Relaxed surfaces of SrScS2 (R-3m)

Miller indices refer to the conventional cell with roughly a = 3.9 Å, c = 20.0 Å. A slab's termination, or an adsorbate's site, needn't be the most stable one. Unless it was free, the lattice is the bulk crystal's, which may come from another functional.

A (10-14) slab with S4Sc2 beyond the crystal's formula (S16Sc8Sr6), relaxed in r2SCAN:
30
Lattice="3.9027 0 0 0 15.9921 0 0 0 26.8205" pbc="T T F"
S 0 13.133 7.546
Sc 1.951 14.69 7.968
S 0 0.462 8.144
Sr 0 12.062 10.194
Sr 0 4.19 10.469
S 1.951 14.423 10.5
Sc 0 0.315 10.575
S 1.951 6.41 10.552
S 1.951 9.894 10.724
S 1.951 2.067 10.817
Sc 0 8.187 11.017
S 0 0.283 13.342
S 0 11.904 13.277
Sr 1.951 14.085 13.345
Sc 1.951 2.093 13.41
Sc 1.951 10.089 13.41
S 0 3.903 13.479
Sr 1.951 6.093 13.475
S 0 8.275 13.543
Sc 0 11.991 15.804
S 1.951 2.119 16.004
S 1.951 10.284 16.096
Sc 0 3.872 16.246
S 1.951 5.756 16.321
S 1.951 13.768 16.269
Sr 0 15.989 16.352
Sr 0 8.116 16.627
S 0 3.724 18.676
Sc 1.951 5.488 18.852
S 0 7.045 19.274
